Relaxed structures: Cmcm MgTi2O5(001) on P-3m1 ZrS2(0001)

4 cells of MgTi2O5(001) on 6 of ZrS2(0001), with [100] along [11-20]; the film is strained by −1.4% and −1.5% in the plane and +1.3% along its normal. The learned potential PET-MAD placed the film on the substrate, for up to three pairs of terminations. DFT then relaxed up to 6 Å on each side of the interface, with the rest of the substrate held and the rest of the film rigid, and the same atoms of each slab alone.

The interface (16 Mg, 80 O, 48 S, 32 Ti and 24 Zr atoms), relaxed in r2SCAN+rVV10:
200
Lattice="3.6779 0 0 0 19.1108 0 0 0 56" pbc="T T F"
S 1.838 1.054 7.2
S 3.677 4.239 7.2
S 1.838 7.425 7.2
S 3.677 10.61 7.2
S 1.838 13.795 7.2
S 3.677 16.98 7.2
Zr 1.835 3.173 8.638
Zr 3.674 6.358 8.638
Zr 1.835 9.543 8.638
Zr 3.674 12.728 8.638
Zr 1.835 15.913 8.638
Zr 3.674 19.098 8.638
S 0 2.119 10.072
S 1.839 5.305 10.072
S 0 8.49 10.072
S 1.839 11.675 10.072
S 0 14.86 10.072
S 1.839 18.045 10.072
S 1.839 1.062 12.994
S 0 4.247 12.994
S 1.839 7.432 12.994
S 0 10.617 12.994
S 1.839 13.802 12.994
S 0 16.987 12.994
Zr 0 0 14.435
Zr 1.839 3.185 14.435
Zr 0 6.37 14.435
Zr 1.839 9.555 14.435
Zr 0 12.741 14.435
Zr 1.839 15.926 14.435
S 0 2.123 15.875
S 1.839 5.309 15.875
S 0 8.494 15.875
S 1.839 11.679 15.875
S 0 14.864 15.875
S 1.839 18.049 15.875
S 1.839 1.062 18.85
S 0 4.247 18.85
S 1.839 7.432 18.85
S 0 10.617 18.85
S 1.839 13.802 18.85
S 0 16.987 18.85
Zr 0 0 20.291
Zr 1.839 3.185 20.291
Zr 0 6.37 20.291
Zr 1.839 9.555 20.291
Zr 0 12.741 20.291
Zr 1.839 15.926 20.291
S 0 2.123 21.732
S 1.839 5.309 21.732
S 0 8.494 21.732
S 1.839 11.679 21.732
S 0 14.864 21.732
S 1.839 18.049 21.732
S 0.045 4.288 24.617
S 1.783 13.844 24.611
S 1.897 1.038 24.659
S 1.827 7.438 24.691
S 3.609 10.592 24.654
S 0.002 16.997 24.69
Zr 1.89 3.205 26.032
Zr 3.616 12.76 26.028
Zr 0.052 0.008 26.117
Zr 3.671 6.366 26.129
Zr 1.776 9.565 26.113
Zr 1.835 15.919 26.124
S 0.055 2.163 27.485
S 1.856 5.283 27.539
S 1.773 11.72 27.48
S 3.65 14.838 27.535
S 3.624 8.514 27.583
S 1.882 18.065 27.585
O 0.907 6.612 30.128
O 0.877 16.168 30.128
O 2.674 1.815 30.163
Mg 0.838 2.45 30.24
Mg 2.748 7.259 30.219
O 2.789 11.372 30.162
Mg 0.947 12.006 30.241
Mg 2.714 16.816 30.218
O 0.876 3.996 31.377
O 2.747 8.773 31.395
O 0.908 13.552 31.377
O 2.715 18.329 31.396
Ti 0.901 5.73 31.846
Ti 0.883 15.286 31.845
Ti 2.695 0.949 31.877
Ti 2.768 10.504 31.878
O 0.856 1.426 32.015
O 2.74 6.205 31.985
O 0.929 10.981 32.014
O 2.722 15.761 31.985
O 2.709 2.68 33.213
O 0.903 7.452 33.203
O 2.753 12.236 33.213
O 0.882 17.007 33.204
Ti 0.872 3.182 33.281
Ti 2.743 7.951 33.279
Ti 0.912 12.738 33.281
Ti 2.719 17.507 33.279
O 2.7 0.112 33.722
O 0.89 4.899 33.703
O 2.762 9.667 33.721
O 0.894 14.455 33.704
Mg 2.72 1.534 35.092
O 0.88 2.379 35.101
Mg 0.897 6.308 35.088
O 2.736 7.15 35.1
Mg 2.743 11.089 35.092
O 0.904 11.934 35.101
Mg 0.888 15.864 35.088
O 2.727 16.706 35.101
O 2.732 0.119 36.479
O 0.893 4.897 36.479
O 2.732 9.675 36.479
O 0.893 14.452 36.479
Ti 0.893 3.178 36.939
Ti 2.732 7.956 36.939
Ti 0.893 12.733 36.939
Ti 2.732 17.511 36.939
O 2.731 2.665 36.988
O 0.892 7.443 36.988
O 2.731 12.221 36.988
O 0.892 16.998 36.988
Ti 2.731 0.947 38.312
O 0.892 1.458 38.261
Ti 0.892 5.725 38.312
O 2.731 6.236 38.261
Ti 2.731 10.503 38.312
O 0.892 11.014 38.261
Ti 0.892 15.28 38.312
O 2.731 15.791 38.261
O 0.891 4.004 38.768
O 2.73 8.782 38.768
O 0.891 13.56 38.768
O 2.73 18.337 38.768
O 2.731 1.764 40.149
Mg 0.892 2.596 40.15
O 0.892 6.541 40.149
Mg 2.731 7.374 40.15
O 2.731 11.319 40.149
Mg 0.892 12.151 40.15
O 0.892 16.097 40.149
Mg 2.731 16.929 40.15
O 0.892 4.006 41.531
O 2.731 8.783 41.531
O 0.892 13.561 41.531
O 2.731 18.339 41.531
Ti 2.73 0.948 41.986
O 0.892 1.459 42.038
Ti 0.891 5.726 41.986
O 2.731 6.236 42.038
Ti 2.73 10.504 41.986
O 0.892 11.014 42.038
Ti 0.891 15.281 41.986
O 2.731 15.792 42.038
O 2.731 2.666 43.31
O 0.892 7.444 43.31
O 2.731 12.221 43.31
O 0.892 16.999 43.31
Ti 0.893 3.179 43.361
Ti 2.732 7.957 43.361
Ti 0.893 12.735 43.361
Ti 2.732 17.512 43.361
O 2.732 0.121 43.82
O 0.893 4.899 43.82
O 2.732 9.676 43.82
O 0.893 14.454 43.82
Mg 2.732 1.561 45.161
O 0.893 2.379 45.211
Mg 0.893 6.339 45.161
O 2.732 7.156 45.211
Mg 2.732 11.117 45.161
O 0.893 11.934 45.211
Mg 0.893 15.895 45.161
O 2.732 16.712 45.211
O 2.732 0.11 46.547
O 0.893 4.888 46.547
O 2.732 9.666 46.547
O 0.893 14.444 46.547
O 2.731 2.656 47.071
Ti 0.893 3.115 47.146
O 0.892 7.433 47.071
Ti 2.732 7.893 47.146
O 2.731 12.211 47.071
Ti 0.893 12.671 47.146
O 0.892 16.989 47.071
Ti 2.732 17.448 47.146
Ti 2.73 0.892 48.213
Ti 0.891 5.669 48.213
Ti 2.73 10.447 48.213
Ti 0.891 15.225 48.213
O 0.892 1.436 48.404
O 2.731 6.214 48.404
O 0.892 10.991 48.404
O 2.731 15.769 48.404
O 0.892 4.025 48.835
O 2.731 8.802 48.835
O 0.892 13.58 48.835
O 2.731 18.358 48.835

The strained slab of Cmcm MgTi2O5(001) alone (16 Mg, 80 O and 32 Ti atoms), relaxed in r2SCAN+rVV10:
128
Lattice="3.6779 0 0 0 19.1108 0 0 0 32" pbc="T T F"
O 2.731 1.823 6.65
O 0.892 6.601 6.65
O 2.731 11.379 6.65
O 0.892 16.157 6.65
Mg 0.892 2.448 6.769
Mg 2.731 7.225 6.769
Mg 0.892 12.003 6.769
Mg 2.731 16.781 6.769
O 0.892 3.991 7.906
O 2.731 8.769 7.907
O 0.892 13.547 7.906
O 2.731 18.324 7.906
Ti 2.731 0.948 8.372
Ti 0.892 5.726 8.373
Ti 2.731 10.503 8.373
Ti 0.892 15.281 8.373
O 0.892 1.418 8.522
O 2.731 6.196 8.522
O 0.892 10.973 8.522
O 2.731 15.751 8.522
O 2.731 2.675 9.727
O 0.892 7.452 9.727
O 2.731 12.23 9.727
O 0.892 17.008 9.727
Ti 0.892 3.178 9.805
Ti 2.731 7.955 9.805
Ti 0.892 12.733 9.805
Ti 2.731 17.511 9.805
O 2.731 0.116 10.232
O 0.892 4.893 10.232
O 2.731 9.671 10.232
O 0.892 14.449 10.232
Mg 2.731 1.53 11.61
O 0.892 2.376 11.624
Mg 0.892 6.308 11.61
O 2.731 7.153 11.624
Mg 2.731 11.085 11.61
O 0.892 11.931 11.624
Mg 0.892 15.863 11.61
O 2.731 16.709 11.624
O 2.731 0.12 13.002
O 0.892 4.897 13.002
O 2.731 9.675 13.002
O 0.892 14.453 13.002
O 2.731 2.666 13.511
Ti 0.893 3.178 13.463
O 0.892 7.444 13.511
Ti 2.732 7.956 13.463
O 2.731 12.221 13.511
Ti 0.893 12.734 13.463
O 0.892 16.999 13.511
Ti 2.732 17.512 13.463
Ti 2.73 0.948 14.835
O 0.891 1.459 14.784
Ti 0.891 5.726 14.835
O 2.73 6.236 14.784
Ti 2.73 10.503 14.835
O 0.891 11.014 14.784
Ti 0.891 15.281 14.835
O 2.73 15.792 14.784
O 0.891 4.005 15.291
O 2.729 8.783 15.291
O 0.891 13.56 15.291
O 2.729 18.338 15.291
O 2.731 1.764 16.672
Mg 0.891 2.596 16.673
O 0.892 6.542 16.672
Mg 2.73 7.374 16.673
O 2.731 11.319 16.672
Mg 0.891 12.152 16.673
O 0.892 16.097 16.672
Mg 2.73 16.93 16.673
O 0.891 4.006 18.054
O 2.73 8.784 18.054
O 0.891 13.562 18.054
O 2.73 18.339 18.054
Ti 2.729 0.949 18.509
Ti 0.89 5.726 18.509
Ti 2.729 10.504 18.509
Ti 0.89 15.282 18.509
O 0.891 1.459 18.561
O 2.73 6.237 18.561
O 0.891 11.014 18.561
O 2.73 15.792 18.561
O 2.731 2.666 19.833
O 0.892 7.444 19.833
O 2.731 12.222 19.833
O 0.892 16.999 19.833
Ti 0.892 3.18 19.884
Ti 2.731 7.957 19.884
Ti 0.892 12.735 19.884
Ti 2.731 17.513 19.884
O 2.732 0.121 20.343
O 0.893 4.899 20.343
O 2.732 9.677 20.343
O 0.893 14.454 20.343
Mg 2.731 1.562 21.684
O 0.892 2.379 21.734
Mg 0.892 6.34 21.684
O 2.731 7.157 21.734
Mg 2.731 11.117 21.684
O 0.892 11.934 21.734
Mg 0.892 15.895 21.684
O 2.731 16.712 21.734
O 2.732 0.111 23.07
O 0.893 4.888 23.07
O 2.732 9.666 23.07
O 0.893 14.444 23.07
O 2.731 2.656 23.595
O 0.892 7.434 23.595
O 2.731 12.211 23.595
O 0.892 16.989 23.595
Ti 0.892 3.115 23.669
Ti 2.731 7.893 23.669
Ti 0.892 12.671 23.669
Ti 2.731 17.449 23.669
Ti 2.73 0.892 24.736
Ti 0.891 5.67 24.736
Ti 2.73 10.447 24.736
Ti 0.891 15.225 24.736
O 0.891 1.436 24.927
O 2.731 6.214 24.927
O 0.891 10.992 24.927
O 2.731 15.77 24.927
O 0.891 4.025 25.358
O 2.73 8.803 25.358
O 0.891 13.58 25.358
O 2.73 18.358 25.358

The interface (16 Mg, 80 O, 48 S, 32 Ti and 24 Zr atoms), relaxed in r2SCAN+rVV10:
200
Lattice="3.6779 0 0 0 19.1108 0 0 0 56" pbc="T T F"
S 1.838 1.054 7.172
S 3.677 4.239 7.172
S 1.838 7.425 7.172
S 3.677 10.61 7.172
S 1.838 13.795 7.172
S 3.677 16.98 7.172
Zr 1.835 3.173 8.61
Zr 3.674 6.358 8.61
Zr 1.835 9.543 8.61
Zr 3.674 12.728 8.61
Zr 1.835 15.913 8.61
Zr 3.674 19.098 8.61
S 0 2.119 10.044
S 1.839 5.305 10.044
S 0 8.49 10.044
S 1.839 11.675 10.044
S 0 14.86 10.044
S 1.839 18.045 10.044
S 1.839 1.062 12.966
S 0 4.247 12.966
S 1.839 7.432 12.966
S 0 10.617 12.966
S 1.839 13.802 12.966
S 0 16.987 12.966
Zr 0 0 14.406
Zr 1.839 3.185 14.406
Zr 0 6.37 14.406
Zr 1.839 9.555 14.406
Zr 0 12.741 14.406
Zr 1.839 15.926 14.406
S 0 2.123 15.847
S 1.839 5.309 15.847
S 0 8.494 15.847
S 1.839 11.679 15.847
S 0 14.864 15.847
S 1.839 18.049 15.847
S 1.839 1.062 18.822
S 0 4.247 18.822
S 1.839 7.432 18.822
S 0 10.617 18.822
S 1.839 13.802 18.822
S 0 16.987 18.822
Zr 0 0 20.263
Zr 1.839 3.185 20.263
Zr 0 6.37 20.263
Zr 1.839 9.555 20.263
Zr 0 12.741 20.263
Zr 1.839 15.926 20.263
S 0 2.123 21.704
S 1.839 5.309 21.704
S 0 8.494 21.704
S 1.839 11.679 21.704
S 0 14.864 21.704
S 1.839 18.049 21.704
S 1.838 7.409 24.497
S 3.676 4.195 24.574
S 3.676 10.735 24.605
S 1.836 1.002 24.671
S 3.674 16.909 24.832
S 1.836 13.829 24.859
Zr 1.837 9.52 25.923
Zr 1.837 3.177 26.044
Zr 3.677 6.36 25.952
Zr 3.675 12.715 26.245
Zr 3.675 19.108 26.15
Zr 1.835 15.941 26.334
S 3.676 8.48 27.343
S 1.838 5.342 27.423
S 3.676 2.169 27.509
S 1.837 11.517 27.572
S 1.835 18.117 27.645
S 3.674 14.829 27.777
O 3.666 17.614 30.145
O 1.826 3.287 30.157
O 3.664 8.059 30.171
O 1.825 12.892 30.168
O 3.665 1.097 30.605
O 1.825 5.885 30.647
O 3.665 10.674 30.576
O 1.827 15.444 30.626
Ti 1.826 11.228 30.728
Ti 3.666 15.962 30.739
Ti 1.826 1.637 30.774
Ti 3.664 6.423 30.81
Ti 1.825 4.183 31.848
Ti 3.665 8.987 31.839
Ti 3.665 18.503 31.843
O 3.664 4.638 31.935
O 1.826 9.441 31.898
Ti 1.827 13.754 31.868
O 3.666 14.204 31.934
O 1.826 18.97 31.916
O 1.825 2.411 32.441
O 1.827 11.974 32.424
O 3.665 16.746 32.427
O 3.665 7.213 32.461
O 3.665 0.14 33.777
Mg 1.826 0.955 33.82
O 1.826 4.923 33.781
Mg 3.665 5.738 33.826
O 3.665 9.706 33.771
Mg 1.826 10.526 33.809
O 1.826 14.488 33.788
Mg 3.665 15.303 33.817
O 1.826 2.407 35.162
O 3.665 7.185 35.162
O 1.826 11.962 35.162
O 3.665 16.74 35.162
Ti 1.825 4.127 35.617
Ti 3.664 8.905 35.617
Ti 1.825 13.683 35.617
Ti 3.664 18.46 35.617
O 3.665 4.638 35.669
O 1.826 9.415 35.669
O 3.665 14.193 35.669
O 1.826 18.971 35.669
O 3.665 1.067 36.941
O 1.827 5.845 36.941
O 3.665 10.623 36.941
O 1.827 15.4 36.941
Ti 1.827 1.58 36.992
Ti 3.666 6.358 36.992
Ti 1.827 11.136 36.992
Ti 3.666 15.914 36.992
O 1.827 3.3 37.451
O 3.667 8.077 37.451
O 1.827 12.855 37.451
O 3.667 17.633 37.451
O 1.826 0.765 38.83
Mg 1.827 4.71 38.831
O 3.665 5.543 38.83
Mg 3.666 9.488 38.831
O 1.826 10.32 38.83
Mg 1.827 14.265 38.831
O 3.665 15.098 38.83
Mg 3.666 19.043 38.831
O 1.827 3.298 40.21
O 3.666 8.076 40.21
O 1.827 12.854 40.21
O 3.666 17.631 40.21
O 3.665 1.067 40.719
Ti 1.827 1.579 40.67
O 1.826 5.844 40.719
Ti 3.666 6.357 40.67
O 3.665 10.622 40.719
Ti 1.827 11.135 40.67
O 1.826 15.4 40.719
Ti 3.666 15.912 40.67
Ti 1.826 4.126 42.043
O 3.665 4.637 41.992
Ti 3.665 8.904 42.043
O 1.826 9.415 41.992
Ti 1.826 13.682 42.043
O 3.665 14.193 41.992
Ti 3.665 18.459 42.043
O 1.826 18.97 41.992
O 1.825 2.406 42.499
O 3.664 7.183 42.499
O 1.825 11.961 42.499
O 3.664 16.739 42.499
O 3.665 0.165 43.88
Mg 1.826 0.997 43.881
O 1.826 4.942 43.88
Mg 3.665 5.775 43.881
O 3.665 9.72 43.88
Mg 1.826 10.553 43.881
O 1.826 14.498 43.88
Mg 3.665 15.33 43.881
O 1.827 2.406 45.267
O 3.666 7.184 45.267
O 1.827 11.962 45.267
O 3.666 16.74 45.267
Ti 1.826 4.117 45.698
Ti 3.664 8.895 45.698
Ti 1.826 13.672 45.698
Ti 3.664 18.45 45.698
O 3.664 4.62 45.774
O 1.825 9.398 45.774
O 3.664 14.175 45.774
O 1.825 18.953 45.774
O 3.666 1.104 46.976
O 1.827 5.881 46.976
O 3.666 10.659 46.976
O 1.827 15.437 46.976
Ti 1.828 1.572 47.131
Ti 3.667 6.35 47.131
Ti 1.828 11.128 47.131
Ti 3.667 15.905 47.131
O 1.825 3.308 47.593
O 3.664 8.085 47.593
O 1.825 12.863 47.593
O 3.664 17.641 47.593
Mg 3.666 0.074 48.727
Mg 1.827 4.852 48.727
Mg 3.666 9.63 48.727
Mg 1.827 14.407 48.727
O 1.827 0.695 48.854
O 3.666 5.472 48.854
O 1.827 10.25 48.854
O 3.666 15.028 48.854

The strained slab of Cmcm MgTi2O5(001) alone (16 Mg, 80 O and 32 Ti atoms), relaxed in r2SCAN+rVV10:
128
Lattice="3.6779 0 0 0 19.1108 0 0 0 32" pbc="T T F"
O 1.825 3.284 6.651
O 3.664 8.062 6.651
O 1.825 12.839 6.651
O 3.664 17.617 6.651
O 3.664 1.1 7.103
O 1.826 5.878 7.103
O 3.664 10.655 7.103
O 1.826 15.433 7.103
Ti 1.825 1.645 7.274
Ti 3.664 6.423 7.274
Ti 1.825 11.2 7.274
Ti 3.664 15.978 7.274
Ti 1.826 4.189 8.34
Ti 3.665 8.967 8.34
Ti 1.826 13.745 8.341
Ti 3.665 18.522 8.34
O 3.664 4.641 8.421
O 1.825 9.419 8.421
O 3.664 14.197 8.421
O 1.825 18.974 8.421
O 1.826 2.42 8.94
O 3.665 7.197 8.94
O 1.826 11.975 8.94
O 3.664 16.753 8.94
O 3.664 0.145 10.276
Mg 1.825 0.96 10.321
O 1.826 4.923 10.276
Mg 3.664 5.738 10.321
O 3.664 9.7 10.276
Mg 1.825 10.516 10.321
O 1.826 14.478 10.276
Mg 3.664 15.293 10.321
O 1.825 2.406 11.663
O 3.664 7.184 11.663
O 1.825 11.961 11.663
O 3.664 16.739 11.663
Ti 1.825 4.126 12.117
Ti 3.664 8.904 12.117
Ti 1.825 13.681 12.117
Ti 3.664 18.459 12.117
O 3.665 4.636 12.17
O 1.826 9.414 12.17
O 3.665 14.192 12.17
O 1.826 18.97 12.17
O 3.665 1.066 13.441
O 1.826 5.844 13.441
O 3.665 10.621 13.441
O 1.826 15.399 13.441
Ti 1.826 1.579 13.492
Ti 3.665 6.357 13.492
Ti 1.826 11.135 13.492
Ti 3.665 15.912 13.492
O 1.827 3.299 13.952
O 3.666 8.076 13.952
O 1.827 12.854 13.952
O 3.666 17.632 13.952
O 1.826 0.764 15.331
Mg 1.827 4.709 15.331
O 3.665 5.542 15.331
Mg 3.666 9.487 15.331
O 1.826 10.319 15.331
Mg 1.827 14.264 15.331
O 3.665 15.097 15.331
Mg 3.666 19.042 15.331
O 1.826 3.297 16.71
O 3.665 8.075 16.71
O 1.826 12.852 16.71
O 3.665 17.63 16.71
O 3.665 1.065 17.22
Ti 1.827 1.578 17.171
O 1.826 5.843 17.22
Ti 3.666 6.356 17.171
O 3.665 10.621 17.22
Ti 1.827 11.133 17.171
O 1.826 15.399 17.22
Ti 3.666 15.911 17.171
Ti 1.825 4.125 18.543
O 3.665 4.636 18.492
Ti 3.664 8.903 18.543
O 1.826 9.414 18.492
Ti 1.825 13.681 18.543
O 3.665 14.191 18.492
Ti 3.664 18.458 18.543
O 1.826 18.969 18.492
O 1.825 2.405 18.999
O 3.664 7.182 18.999
O 1.825 11.96 18.999
O 3.664 16.738 18.999
O 3.665 0.164 20.381
Mg 1.825 0.996 20.381
O 1.826 4.941 20.381
Mg 3.664 5.774 20.381
O 3.665 9.719 20.381
Mg 1.825 10.552 20.381
O 1.826 14.497 20.381
Mg 3.664 15.329 20.381
O 1.827 2.405 21.768
O 3.666 7.183 21.768
O 1.827 11.961 21.768
O 3.666 16.738 21.768
Ti 1.825 4.116 22.198
Ti 3.664 8.894 22.198
Ti 1.825 13.671 22.198
Ti 3.664 18.449 22.198
O 3.664 4.619 22.275
O 1.825 9.396 22.275
O 3.664 14.174 22.275
O 1.825 18.952 22.275
O 3.666 1.103 23.476
O 1.827 5.88 23.476
O 3.666 10.658 23.476
O 1.827 15.436 23.476
Ti 1.827 1.571 23.631
Ti 3.666 6.349 23.631
Ti 1.827 11.126 23.631
Ti 3.666 15.904 23.631
O 1.825 3.307 24.094
O 3.664 8.084 24.094
O 1.825 12.862 24.094
O 3.664 17.64 24.094
Mg 3.665 0.073 25.227
Mg 1.826 4.851 25.227
Mg 3.665 9.629 25.227
Mg 1.826 14.406 25.227
O 1.827 0.694 25.355
O 3.666 5.471 25.355
O 1.827 10.249 25.355
O 3.666 15.027 25.355
